Relaxed point defects in AgIrS2O8 (C2/m)

Each is one defect in a periodic cell, named by the atoms that it adds and removes. Nearby atoms may have rearranged, and its site needn't be the most stable one. Unless it was free, the lattice is the bulk crystal's, which may come from another functional.

One Ag vacancy (Ag7Ir8O64S16, charge -1), loosely relaxed in r2SCAN:
95
Lattice="-7.6899 0 -7.1859 -8.2533 0 7.4673 -0.2817 10.3291 7.3266" pbc="T T T"
O -7.644 1.409 -5.02
O -9.858 0.002 -3.866
O -5.82 0.002 -3.214
O -9.8 2.586 -3.137
O -4.083 1.216 -2.069
S -4.977 0.001 -2.005
O -8.063 1.372 -2.006
O -8.066 3.8 -1.993
O -8.091 6.503 -1.984
O -12.019 1.217 -1.934
S -8.959 2.585 -1.924
S -12.922 -0.001 -1.839
O -5.652 -0.001 -0.739
O -9.634 2.577 -0.659
O -5.635 5.165 -0.723
Ag -7.975 0.001 0.139
Ag -3.916 2.526 0.085
Ag -7.971 5.237 0.142
Ag -12.024 2.532 0.199
O -2.405 0.009 0.838
O -6.311 2.586 0.944
O -10.298 0.001 1.017
O -10.31 5.167 1.003
O -6.309 7.753 0.962
O -14.277 2.573 1.102
S -3.026 0.003 2.117
S -3.009 5.162 2.129
O -3.937 1.214 2.226
S -6.99 2.586 2.207
O -3.909 3.953 2.202
O -3.898 6.38 2.203
S -7.001 7.761 2.215
O -7.882 1.37 2.278
O -7.887 3.798 2.274
O -11.869 3.945 2.342
S -10.981 5.163 2.27
O -11.883 6.372 2.343
O -7.864 6.509 2.265
O -7.925 8.924 2.3
O -11.866 1.212 2.352
S -14.971 2.57 2.355
O -2.163 5.157 3.338
O -6.148 2.588 3.42
O -6.15 7.747 3.431
O -10.135 5.168 3.48
O -14.123 2.583 3.573
Ir -4.131 2.585 3.736
Ir -0.143 5.163 3.663
Ir -4.128 7.745 3.731
Ir -8.104 0.002 3.811
Ir -8.115 5.162 3.803
Ir -8.117 10.327 3.782
Ir -12.099 2.584 3.873
Ir -12.101 7.744 3.871
O -2.105 7.748 4.033
O -6.083 -0.001 4.138
O -6.094 5.163 4.129
O -10.075 2.579 4.174
O -10.08 7.744 4.186
O -14.066 5.172 4.269
S -1.255 7.761 5.25
O -8.294 1.415 5.29
O -8.371 3.828 5.348
O -4.346 3.959 5.265
S -5.247 5.168 5.338
O -4.358 6.385 5.265
O -8.345 6.532 5.33
O -8.344 8.961 5.322
O -4.363 9.117 5.254
S -9.225 2.57 5.391
O -12.328 3.95 5.402
O -12.319 6.376 5.407
S -9.238 7.748 5.399
O -12.294 9.116 5.383
S -13.218 5.165 5.478
O -1.949 7.764 6.502
O -9.918 2.563 6.643
O -5.918 5.167 6.605
O -9.916 7.75 6.663
O -13.831 10.322 6.763
Ag -4.202 7.798 7.408
Ag -8.255 5.097 7.468
Ag -12.306 7.797 7.523
O -10.591 5.162 8.33
O -6.593 7.749 8.268
S -7.27 7.744 9.531
O -4.207 9.111 9.543
O -8.138 3.825 9.594
O -8.163 6.528 9.6
O -8.168 8.955 9.608
S -11.252 10.328 9.611
O -12.146 9.113 9.675
O -6.43 7.743 10.745
O -10.408 10.328 10.819
O -8.58 8.92 12.617

One Ir vacancy (Ag8Ir7O64S16, charge -3), loosely relaxed in r2SCAN:
95
Lattice="-7.6899 0 -7.1859 -8.2533 0 7.4673 -0.2817 10.3291 7.3266" pbc="T T T"
Ag -7.765 0.002 -7.042
O -7.633 1.547 -5.266
O -9.772 0 -3.87
O -5.892 0.002 -3.181
O -9.771 2.583 -3.086
S -5.003 0.002 -2.084
O -4.056 1.223 -2.129
O -8.13 3.952 -1.957
O -8.052 6.597 -2
O -12.049 1.214 -1.881
S -12.938 0 -1.815
O -8.029 1.552 -1.783
S -8.953 2.652 -1.834
O -5.642 5.123 -0.741
O -9.748 2.8 -0.631
Ag -7.896 0.005 -0.009
Ag -3.987 2.3 0.069
Ag -7.972 5.166 0.138
Ag -11.961 2.645 0.208
O -2.46 0.003 0.858
O -6.279 2.585 0.939
O -6.196 7.527 0.906
O -10.291 0.006 0.974
O -14.172 2.805 1.048
O -10.302 5.207 1.015
S -3.006 5.137 2.138
S -6.991 7.678 2.109
O -7.913 8.782 2.057
S -10.977 0.002 2.231
S -2.969 0 2.219
O -7.827 1.317 2.242
S -6.962 2.556 2.198
O -3.865 3.904 2.224
O -3.926 6.324 2.198
O -7.818 6.381 2.234
O -11.873 1.21 2.301
O -3.923 1.216 2.267
S -14.966 2.651 2.252
O -7.891 3.734 2.274
O -11.891 4.002 2.333
S -10.976 5.193 2.278
O -11.842 6.421 2.369
O -2.159 5.185 3.347
O -10.129 0.002 3.442
O -6.128 2.563 3.414
O -6.173 7.746 3.361
O -14.147 2.584 3.503
O -10.129 5.144 3.487
Ir -4.16 7.755 3.691
Ir -8.113 0.001 3.801
Ir -12.135 2.576 3.829
Ir -4.093 2.575 3.77
Ir -8.113 5.116 3.801
Ir -12.063 7.754 3.913
O -2.125 7.768 4.046
O -6.096 5.145 4.115
O -6.097 -0.001 4.161
O -10.099 2.563 4.187
O -10.05 7.746 4.238
O -14.069 5.186 4.256
O -4.391 6.427 5.238
O -4.332 9.115 5.193
O -8.344 3.742 5.334
O -4.327 4.007 5.262
S -5.249 5.193 5.324
S -1.292 7.775 5.261
O -8.391 1.324 5.354
S -9.265 2.557 5.402
O -12.356 3.909 5.373
O -12.307 6.328 5.409
O -8.398 6.388 5.363
O -12.324 9.121 5.441
S -13.222 5.137 5.464
S -9.233 7.68 5.49
O -8.318 8.788 5.546
O -1.975 7.746 6.52
O -5.923 5.197 6.587
O -5.792 10.328 6.605
O -9.949 2.576 6.661
O -10.027 7.519 6.693
O -13.906 10.324 6.77
Ag -4.268 8.031 7.391
Ag -8.254 5.167 7.464
Ag -12.238 7.686 7.535
O -10.585 5.131 8.343
O -6.56 7.754 8.266
S -7.243 7.774 9.525
O -8.107 3.945 9.563
O -8.165 6.59 9.595
O -8.115 9.008 9.575
O -12.148 9.117 9.624
O -4.199 9.107 9.589
O -6.409 7.767 10.74
Ir -8.396 5.214 11.127
O -8.681 9.015 12.686

One interstitial Ag atom (Ag9Ir8O64S16, charge +1), loosely relaxed in r2SCAN:
97
Lattice="-7.6899 0 -7.1859 -8.2533 0 7.4673 -0.2817 10.3291 7.3266" pbc="T T T"
O -7.637 1.393 -5.027
O -9.76 2.582 -3.197
O -11.788 0.991 -2.227
O -3.92 1.052 -2.193
S -12.894 0.024 -1.991
O -8.104 1.312 -1.984
S -8.949 2.565 -1.962
O -8.004 3.742 -2.03
O -8.083 6.486 -1.976
O -5.618 0.121 -0.756
O -13.593 0.358 -0.78
O -9.653 2.606 -0.713
O -5.622 5.238 -0.727
Ag -0.423 0.045 -0.135
Ag -4.022 2.602 0.061
Ag -7.98 5.083 0.129
Ag -11.884 2.772 0.235
O -6.337 2.584 0.908
O -10.319 5.049 1.047
O -6.315 7.648 0.961
O -14.241 2.515 1.124
O -3.73 1.313 2.086
S -2.988 5.18 2.135
O -3.727 6.508 2.129
S -6.985 2.585 2.188
S -6.997 7.684 2.232
S -10.906 0.014 2.304
O -11.709 1.307 2.289
O -7.897 1.382 2.271
O -7.865 3.811 2.276
O -4.038 4.117 2.297
S -10.977 5.175 2.317
O -11.743 6.482 2.314
O -7.952 6.541 2.329
O -7.818 8.969 2.251
S -14.953 2.586 2.375
O -11.995 4.069 2.463
O -2.143 5.139 3.344
O -6.118 2.572 3.381
O -6.135 7.688 3.426
O -10.113 10.274 3.441
O -10.135 5.14 3.525
O -14.12 2.555 3.591
Ir -4.089 2.584 3.664
Ir -4.103 7.718 3.745
Ir -8.121 5.137 3.829
Ir -8.112 10.308 3.802
Ir -12.088 2.578 3.883
Ir -16.076 5.16 3.944
Ir -12.115 7.729 3.909
O -6.056 0.018 3.997
O -2.086 7.758 4.048
O -6.101 5.161 4.125
O -6.085 10.319 4.101
O -10.069 2.591 4.185
O -10.088 7.755 4.215
O -14.059 5.158 4.265
O -4.222 6.238 5.162
O -8.348 1.332 5.317
O -8.311 3.758 5.343
O -4.443 3.822 5.275
S -5.226 5.121 5.308
O -12.203 6.237 5.328
S -1.235 7.737 5.255
O -8.272 8.903 5.296
O -4.484 8.981 5.334
S -5.228 10.299 5.316
S -9.227 2.562 5.396
O -8.387 6.479 5.37
S -9.225 7.737 5.41
O -12.433 3.827 5.47
S -13.216 5.129 5.472
O -12.536 8.995 5.495
O -1.904 7.79 6.524
O -5.857 5.209 6.595
O -9.903 2.536 6.663
O -9.88 7.795 6.685
Ag -4.252 7.686 7.398
Ag -8.215 5.205 7.477
Ag -12.163 7.628 7.503
Ag -8.19 10.312 7.457
O -2.739 10.062 8.174
O -10.58 5.043 8.337
O -6.567 7.666 8.28
O -10.541 10.205 8.366
Ag -14.106 10.23 8.695
S -7.257 7.724 9.535
S -3.326 10.292 9.468
O -8.106 3.826 9.579
O -8.214 6.559 9.628
O -8.092 8.984 9.562
O -4.378 9.258 9.715
O -12.225 9.235 9.8
O -6.436 7.702 10.762
O -10.368 10.31 10.845
Ir -8.351 10.319 11.104
O -8.546 8.92 12.625

One interstitial Ir atom (Ag8Ir9O64S16, charge +3), loosely relaxed in r2SCAN:
97
Lattice="-7.6899 0 -7.1859 -8.2533 0 7.4673 -0.2817 10.3291 7.3266" pbc="T T T"
O -7.141 1.232 -5.352
O -9.821 -0.001 -3.967
Ir -7.859 5.118 -3.501
O -9.88 2.515 -3.07
O -4.005 1.193 -2.225
O -7.99 1.334 -2.186
O -8.112 3.761 -1.981
O -8.037 6.523 -2.024
S -8.934 2.494 -1.949
O -12.137 1.224 -1.676
O -5.712 0.013 -1.017
O -5.623 4.935 -0.745
O -9.477 2.363 -0.623
Ag -0.666 0.002 -0.184
Ag -4.03 2.673 0.099
Ag -7.964 5.013 0.142
Ag -11.651 2.937 0.2
O -2.685 0.009 0.798
O -6.234 7.287 0.901
O -6.314 2.538 1.023
O -14.21 3.037 1.037
O -10.288 5.385 1.081
O -7.423 9.089 1.977
S -6.892 7.581 2.128
O -11.937 1.181 2.183
S -3.002 5.037 2.199
O -3.83 6.318 2.167
O -4.035 1.197 2.344
O -7.931 1.363 2.338
S -7.016 2.571 2.274
S -14.862 2.741 2.266
O -7.89 3.813 2.303
O -3.975 3.897 2.336
O -11.799 4.004 2.303
S -10.973 5.287 2.338
O -8.084 6.766 2.404
O -11.949 6.423 2.475
O -2.185 5.091 3.423
O -6.083 7.635 3.358
O -6.223 2.552 3.521
O -14.048 2.687 3.492
O -10.158 5.234 3.564
Ir -4.077 7.693 3.638
Ir -8.074 10.327 3.608
Ir -12.042 2.628 3.774
Ir -8.142 5.206 3.825
Ir -4.214 2.547 3.869
O -6.032 10.326 3.854
O -2.067 7.737 3.975
Ir -12.181 7.775 4.006
O -10.033 2.584 4.11
O -6.112 5.17 4.112
O -14.082 5.15 4.252
O -10.158 7.806 4.256
O -4.312 9.112 5.12
O -4.282 6.377 5.158
S -1.281 7.704 5.234
O -8.289 9.011 5.159
S -5.152 10.327 5.172
O -8.328 3.81 5.312
O -12.247 3.948 5.292
O -4.424 3.969 5.332
S -5.265 5.224 5.314
O -8.373 6.578 5.334
O -8.378 1.378 5.373
S -9.25 2.619 5.372
S -9.215 7.832 5.379
S -13.234 5.097 5.453
O -12.399 6.357 5.473
O -12.41 9.101 5.645
S -13.266 10.324 5.768
O -2.014 7.672 6.465
O -9.987 2.639 6.601
O -5.91 5.38 6.583
O -9.761 7.941 6.705
O -13.927 10.318 7.098
Ag -4.315 7.65 7.426
Ag -8.252 5.313 7.462
Ag -11.936 7.382 7.529
Ag -8.101 10.328 7.466
O -10.526 10.322 8.183
O -6.599 7.802 8.346
O -10.571 4.942 8.408
Ir -13.955 10.327 9.284
S -11.159 10.323 9.44
O -12.221 9.14 9.512
S -3.443 10.326 9.489
O -8.155 6.497 9.62
S -7.297 7.751 9.599
O -8.365 3.554 9.734
O -8.227 8.946 9.676
O -4.297 9.109 9.653
O -10.417 10.325 10.675
O -6.5 7.772 10.843
Ir -8.42 10.325 11.195
O -6.492 10.321 11.817
O -8.674 8.955 12.707

One interstitial Ir atom (Ag8Ir9O64S16, charge +2, atomic moments summing to 0.9 μB), loosely relaxed in r2SCAN:
97
Lattice="-7.6899 0 -7.1859 -8.2533 0 7.4673 -0.2817 10.3291 7.3266" pbc="T T T"
O -7.223 1.233 -5.185
O -9.839 0 -3.889
Ir -7.873 5.133 -3.489
O -9.843 2.545 -3.108
O -4.031 1.223 -2.062
O -8.091 1.329 -2.004
O -8.108 3.77 -1.963
O -8.049 6.532 -2.011
O -12.1 1.223 -1.896
S -8.997 2.548 -1.906
O -5.611 5.078 -0.737
O -9.641 2.518 -0.626
Ag -0.31 0.002 -0.191
Ag -3.987 2.653 0.08
Ag -7.958 5.087 0.143
Ag -11.924 2.791 0.161
O -2.39 0.015 0.836
O -6.343 2.637 0.932
O -6.282 7.377 0.973
O -14.258 2.95 1.116
O -10.268 5.236 1.05
O -7.507 9.088 2.14
O -3.939 1.201 2.215
O -7.904 1.379 2.243
S -7.014 2.609 2.199
O -3.934 3.953 2.23
S -2.997 5.129 2.161
O -3.856 6.383 2.192
S -6.933 7.618 2.219
O -11.979 1.18 2.267
O -7.917 3.822 2.296
O -11.81 3.925 2.322
S -10.967 5.191 2.301
S -14.906 2.704 2.363
O -11.922 6.353 2.381
O -8.094 6.738 2.44
O -6.18 2.582 3.414
O -2.194 5.134 3.401
O -6.116 7.629 3.443
O -10.165 5.189 3.54
O -14.086 2.693 3.585
Ir -4.165 2.568 3.742
Ir -4.104 7.727 3.712
Ir -8.153 5.189 3.836
Ir -8.109 10.326 3.792
Ir -12.073 2.595 3.851
Ir -12.131 7.754 3.878
O -2.085 7.765 4.004
O -10.055 2.553 4.144
O -6.118 5.163 4.12
O -10.119 7.773 4.211
O -6.116 10.323 4.249
O -14.091 5.157 4.26
O -4.38 3.948 5.248
O -4.312 6.371 5.216
S -1.247 7.751 5.227
O -8.292 1.379 5.274
O -8.342 3.803 5.324
O -12.267 3.968 5.343
S -5.253 5.178 5.31
O -8.39 9.009 5.332
O -4.295 9.118 5.253
S -9.216 2.573 5.366
S -13.225 5.146 5.449
O -12.369 6.39 5.396
O -8.369 6.568 5.351
S -9.277 7.775 5.416
O -12.349 9.123 5.407
S -5.165 10.327 5.411
S -13.251 10.324 5.484
O -1.928 7.778 6.487
O -9.897 2.53 6.626
O -5.894 5.229 6.591
O -9.925 7.786 6.695
O -13.959 10.305 6.74
O -5.789 10.319 6.697
Ag -4.275 7.67 7.408
Ag -8.241 5.24 7.464
Ag -12.203 7.531 7.49
Ag -8.095 10.326 7.475
O -10.621 10.326 8.208
O -6.626 7.701 8.256
O -10.549 5.102 8.378
Ir -14.028 10.324 9.382
S -3.322 10.327 9.444
S -7.294 7.712 9.525
O -4.19 9.099 9.52
S -11.22 10.325 9.486
O -8.182 6.486 9.614
O -8.199 8.93 9.582
O -12.259 9.138 9.591
O -8.381 3.579 9.776
O -6.458 7.742 10.739
O -10.419 10.325 10.686
Ir -8.386 10.326 11.084
O -6.393 10.322 11.445
O -8.59 8.956 12.61

One interstitial S atom (Ag8Ir8O64S17, charge +2), loosely relaxed in r2SCAN:
97
Lattice="-7.6899 0 -7.1859 -8.2533 0 7.4673 -0.2817 10.3291 7.3266" pbc="T T T"
O -7.631 1.371 -5.016
Ir -7.839 0.004 -3.502
O -9.717 2.636 -3.256
O -11.779 1.205 -2.211
O -4.041 1.166 -2.076
S -12.708 0.085 -2
O -8.086 1.365 -2
S -8.942 2.617 -1.996
O -7.994 3.793 -2.048
O -8.098 6.506 -2.019
O -9.668 2.658 -0.761
O -5.651 0.035 -0.709
O -5.639 5.234 -0.743
O -13.193 0.33 -0.597
Ag -4.102 2.614 0.011
Ag -7.965 0.038 0.143
Ag -11.931 2.688 0.212
Ag -7.962 5.098 0.155
O -6.44 2.671 0.899
O -6.603 7.444 1.013
O -14.272 2.509 1.093
O -10.245 5.078 1.105
O -3.788 1.28 2.064
O -3.91 4.056 2.092
S -2.991 5.256 2.061
S -7.009 2.61 2.216
O -3.902 6.473 2.181
S -10.945 0.004 2.329
O -7.87 1.372 2.312
S -10.967 5.13 2.342
O -11.82 6.386 2.341
O -7.938 8.936 2.34
O -11.787 1.253 2.362
S -14.943 2.561 2.356
O -7.929 3.796 2.387
O -11.922 3.961 2.407
S -7.158 7.658 2.358
O -8.114 6.543 2.548
O -2.144 5.199 3.263
O -6.07 2.589 3.352
O -6.191 7.701 3.45
O -10.127 10.327 3.455
O -14.109 2.56 3.573
Ir -4.035 2.66 3.574
O -10.188 5.115 3.599
Ir -12.066 7.739 3.848
Ir -4.149 7.744 3.763
Ir -12.096 2.57 3.905
Ir -8.175 5.096 3.949
O -2.145 7.742 4.033
O -6.105 10.314 4.139
O -6.059 0.046 4.18
O -6.145 5.136 4.177
O -14.055 5.19 4.242
O -10.057 7.743 4.209
O -10.076 2.55 4.276
O -4.287 3.946 5.148
S -1.288 7.727 5.237
S -5.223 5.117 5.327
O -4.375 6.367 5.26
O -8.279 8.915 5.318
O -12.228 9.14 5.34
O -4.402 9.068 5.309
O -8.352 1.272 5.399
O -8.303 3.691 5.429
O -12.362 3.938 5.418
O -12.279 6.374 5.367
O -8.403 6.486 5.449
S -9.236 7.753 5.434
S -5.263 10.316 5.352
S -9.243 2.509 5.489
S -13.221 5.186 5.46
O -1.942 7.754 6.512
O -5.809 5.033 6.635
O -9.919 7.847 6.692
O -9.908 2.487 6.756
Ag -0.434 10.22 7.35
Ag -4.275 7.702 7.411
Ag -8.146 5.151 7.516
Ag -12.09 7.81 7.543
S -14.176 9.152 7.574
O -2.587 10.202 8.161
O -10.591 5.32 8.255
O -6.591 7.76 8.253
O -10.566 10.259 8.386
S -3.265 10.326 9.421
S -7.25 7.773 9.526
O -8.115 3.808 9.584
O -8.164 6.572 9.608
O -8.135 9 9.597
O -4.246 9.188 9.56
O -12.171 9.161 9.788
O -6.397 7.776 10.732
O -10.374 10.32 10.865
Ir -8.377 5.177 11.102
Ir -8.379 10.327 11.144
O -8.628 8.931 12.606

One interstitial S atom (Ag8Ir8O64S17, charge +1, atomic moments summing to 0.8 μB), loosely relaxed in r2SCAN:
97
Lattice="-7.6899 0 -7.1859 -8.2533 0 7.4673 -0.2817 10.3291 7.3266" pbc="T T T"
O -7.638 1.385 -5.012
O -9.851 0 -3.872
Ir -7.84 0.002 -3.502
O -9.717 2.633 -3.246
O -11.785 1.214 -2.185
O -4.036 1.161 -2.073
S -12.713 0.088 -2.009
O -8.089 1.368 -1.989
S -8.946 2.617 -1.983
O -8.003 3.795 -2.037
O -8.101 6.506 -2.004
O -5.649 0.043 -0.699
O -9.675 2.657 -0.749
O -5.637 5.245 -0.74
O -13.225 0.323 -0.612
Ag -4.104 2.612 0.016
Ag -7.967 0.035 0.135
Ag -11.938 2.688 0.212
Ag -7.958 5.103 0.158
O -6.436 2.667 0.889
O -6.598 7.451 1.016
O -14.271 2.503 1.091
O -10.242 5.082 1.1
O -3.792 1.28 2.065
O -3.904 4.052 2.095
S -2.984 5.251 2.061
S -7.012 2.612 2.204
O -3.882 6.471 2.176
S -10.946 0.002 2.314
O -11.781 1.255 2.345
O -7.872 1.374 2.296
S -10.965 5.134 2.337
O -11.817 6.389 2.337
O -7.942 8.93 2.338
S -14.947 2.563 2.353
O -7.923 3.801 2.371
O -11.918 3.965 2.401
S -7.162 7.66 2.363
O -8.113 6.539 2.531
O -6.074 2.591 3.341
O -2.145 5.193 3.269
O -6.192 7.697 3.45
O -14.111 2.56 3.57
Ir -4.042 2.653 3.585
O -10.189 5.119 3.595
Ir -4.153 7.746 3.762
Ir -12.096 2.566 3.9
Ir -8.171 5.1 3.945
Ir -12.065 7.743 3.855
O -2.145 7.741 4.044
O -6.105 10.312 4.15
O -6.051 0.051 4.16
O -6.142 5.137 4.189
O -14.052 5.19 4.246
O -10.054 7.745 4.217
O -10.075 2.556 4.273
O -4.292 3.945 5.164
S -1.284 7.731 5.246
S -5.22 5.121 5.338
O -4.371 6.367 5.271
O -8.274 8.908 5.323
O -4.408 9.066 5.324
O -12.226 9.152 5.342
O -8.364 1.273 5.397
O -8.309 3.691 5.433
O -12.376 3.924 5.429
O -12.268 6.356 5.359
S -9.233 7.75 5.442
S -5.26 10.316 5.362
S -9.246 2.509 5.489
S -13.217 5.182 5.463
O -8.408 6.482 5.458
O -1.939 7.762 6.521
O -5.808 5.042 6.646
O -9.917 7.848 6.7
O -9.917 2.483 6.754
Ag -0.44 10.256 7.336
Ag -4.267 7.709 7.415
Ag -8.147 5.14 7.514
Ag -12.083 7.774 7.549
S -14.181 9.135 7.563
O -6.585 7.749 8.244
O -2.594 10.205 8.16
O -10.576 5.308 8.258
O -10.566 10.256 8.371
S -3.27 10.328 9.421
S -7.249 7.77 9.514
O -8.104 3.818 9.575
O -8.165 6.574 9.602
O -8.124 9.002 9.577
O -4.25 9.19 9.559
O -12.169 9.163 9.776
O -6.395 7.776 10.721
O -10.371 10.322 10.848
Ir -8.375 5.181 11.106
Ir -8.37 10.326 11.14
O -8.629 8.932 12.609

O in place of one Ag atom (Ag7Ir8O65S16, charge -1), loosely relaxed in r2SCAN:
96
Lattice="-7.6899 0 -7.1859 -8.2533 0 7.4673 -0.2817 10.3291 7.3266" pbc="T T T"
O -7.754 1.567 -4.837
Ir -7.824 5.154 -3.51
O -5.82 0.02 -3.232
O -9.812 2.586 -3.1
O -3.935 1.072 -2.217
O -7.916 3.641 -2.101
S -4.959 0 -2.029
O -11.932 1.137 -1.956
O -8.203 1.232 -1.916
S -8.941 2.556 -1.91
O -8.227 6.403 -1.914
O -5.622 0.143 -0.766
O -5.636 5.134 -0.695
O -9.585 2.7 -0.636
O -13.519 0.05 -0.512
Ag -3.917 2.58 0.059
Ag -12.04 2.529 0.189
Ag -7.98 5.255 0.15
O -2.187 1.151 0.312
O -6.321 2.367 0.924
O -6.297 7.64 0.94
O -10.348 5.168 0.961
O -14.301 2.418 1.122
O -7.678 3.908 2.133
S -6.969 2.564 2.188
S -3.008 5.158 2.156
O -3.792 6.452 2.171
S -6.984 7.813 2.186
O -7.715 9.117 2.179
O -4.015 1.135 2.298
O -11.719 1.282 2.279
O -3.999 4.033 2.296
S -10.97 5.166 2.255
O -8.024 6.722 2.341
O -8.014 1.506 2.413
S -14.948 2.581 2.387
O -11.889 3.98 2.36
O -11.84 6.398 2.359
O -6.12 2.539 3.39
O -2.15 5.127 3.356
O -10.081 5.153 3.427
O -6.142 7.732 3.405
O -10.125 10.311 3.407
O -14.068 2.558 3.578
Ir -8.056 5.17 3.713
Ir -4.129 7.749 3.738
Ir -12.055 2.569 3.849
Ir -4.126 2.576 3.756
Ir -8.102 10.319 3.795
Ir -8.105 0.004 3.855
Ir -12.103 7.69 3.938
O -2.115 7.766 4.045
O -10.037 2.614 4.131
O -6.042 5.177 4.061
O -6.086 0.003 4.199
O -10.087 7.755 4.212
O -14.059 5.172 4.296
O -8.004 3.56 4.952
O -4.285 6.322 5.216
O -8.189 8.801 5.211
S -9.13 2.62 5.304
O -4.402 3.905 5.297
S -5.246 5.163 5.301
O -8.435 6.385 5.344
S -1.262 7.745 5.255
O -4.5 9.011 5.317
O -8.51 1.269 5.439
O -12.39 3.851 5.433
O -12.26 6.278 5.432
S -9.192 7.695 5.387
S -13.218 5.107 5.506
O -12.35 9.041 5.468
S -13.19 10.31 5.534
O -9.711 3.069 6.534
O -5.955 5.226 6.545
O -1.94 7.879 6.507
O -9.823 7.795 6.672
Ag -8.314 5.022 7.404
Ag -4.242 7.665 7.391
Ag -8.193 10.309 7.491
Ag -12.236 7.776 7.564
O -2.926 10.141 8.124
O -6.587 7.621 8.325
O -10.605 5.065 8.354
O -10.542 10.2 8.35
O -7.961 3.932 9.543
S -3.433 10.277 9.544
S -7.263 7.744 9.584
O -8.002 9.065 9.587
O -4.269 9.052 9.623
S -11.218 10.317 9.611
O -8.291 6.657 9.729
O -12.221 9.198 9.743
O -6.427 7.693 10.801
O -10.391 10.296 10.828
O -8.465 8.785 12.534

O in place of one Ir atom (Ag8Ir7O65S16, charge -1), loosely relaxed in r2SCAN:
96
Lattice="-7.6899 0 -7.1859 -8.2533 0 7.4673 -0.2817 10.3291 7.3266" pbc="T T T"
O -7.469 1.594 -5.528
O -9.864 0.004 -3.705
O -5.914 0.004 -3.089
O -9.807 2.575 -3.051
O -4.016 1.216 -2.14
O -7.989 3.832 -2.046
O -8.097 6.536 -1.965
O -12.012 1.196 -1.887
S -8.982 2.683 -1.8
O -8.18 1.504 -1.629
O -5.65 4.988 -0.776
O -5.405 0.011 -0.651
O -9.764 3.054 -0.637
O -13.581 0.006 -0.525
Ag -4.049 2.549 -0.004
Ag -7.977 5.149 0.14
Ag -11.896 2.58 0.222
Ag -15.906 0.007 0.3
O -2.345 0.009 0.93
O -6.121 7.163 0.924
O -6.256 2.558 0.991
O -14.068 3.095 1.019
O -10.282 5.298 1.05
O -7.699 8.774 1.795
S -3.093 0.007 2.133
S -6.917 7.594 2.057
S -6.968 2.572 2.233
S -14.876 2.738 2.166
S -2.988 5.125 2.168
O -3.784 6.398 2.155
O -11.843 1.218 2.29
O -3.922 1.229 2.278
O -7.868 1.36 2.288
O -7.869 3.779 2.271
O -11.803 3.961 2.313
O -3.976 3.994 2.319
S -10.96 5.203 2.306
O -7.949 6.488 2.333
O -11.903 6.376 2.426
O -6.131 7.746 3.316
O -14.099 2.574 3.428
O -2.152 5.138 3.386
O -8.82 10.321 3.361
O -6.161 2.576 3.468
O -10.129 5.18 3.528
Ir -4.122 7.756 3.674
Ir -12.092 2.568 3.81
Ir -4.133 2.608 3.818
Ir -8.117 5.137 3.811
Ir -12.099 7.722 3.954
O -2.099 7.767 4.028
O -6.1 5.188 4.086
O -6.087 0.004 4.182
O -10.071 2.571 4.161
O -14.066 5.151 4.22
O -10.089 7.765 4.297
O -4.26 6.326 5.133
O -4.329 9.081 5.21
O -8.307 3.719 5.309
O -4.47 3.928 5.333
O -12.266 3.966 5.293
S -5.261 5.215 5.299
O -8.351 6.423 5.346
S -1.289 7.761 5.259
S -5.251 10.327 5.287
O -8.417 1.302 5.373
S -9.264 2.559 5.395
S -13.231 5.112 5.436
O -12.404 6.376 5.455
O -12.318 9.111 5.453
S -13.205 10.328 5.528
S -9.278 7.639 5.556
O -8.415 8.779 5.696
O -1.99 7.793 6.506
O -9.966 2.607 6.641
O -5.927 5.372 6.554
O -10.075 7.336 6.726
Ag -4.335 7.77 7.326
Ag -8.071 10.32 7.393
Ag -8.261 5.177 7.469
Ag -12.248 7.746 7.549
O -6.547 7.705 8.313
O -10.566 10.306 8.291
O -10.57 4.985 8.38
O -8.153 3.915 9.595
O -8.224 6.624 9.648
S -7.251 7.766 9.559
O -8.07 9.037 9.572
O -12.165 9.137 9.646
O -4.205 9.116 9.606
S -11.238 10.325 9.554
O -6.436 7.744 10.789
O -10.396 10.321 10.767
Ir -8.396 5.194 11.129
Ir -8.388 10.328 11.139
O -8.614 8.956 12.655
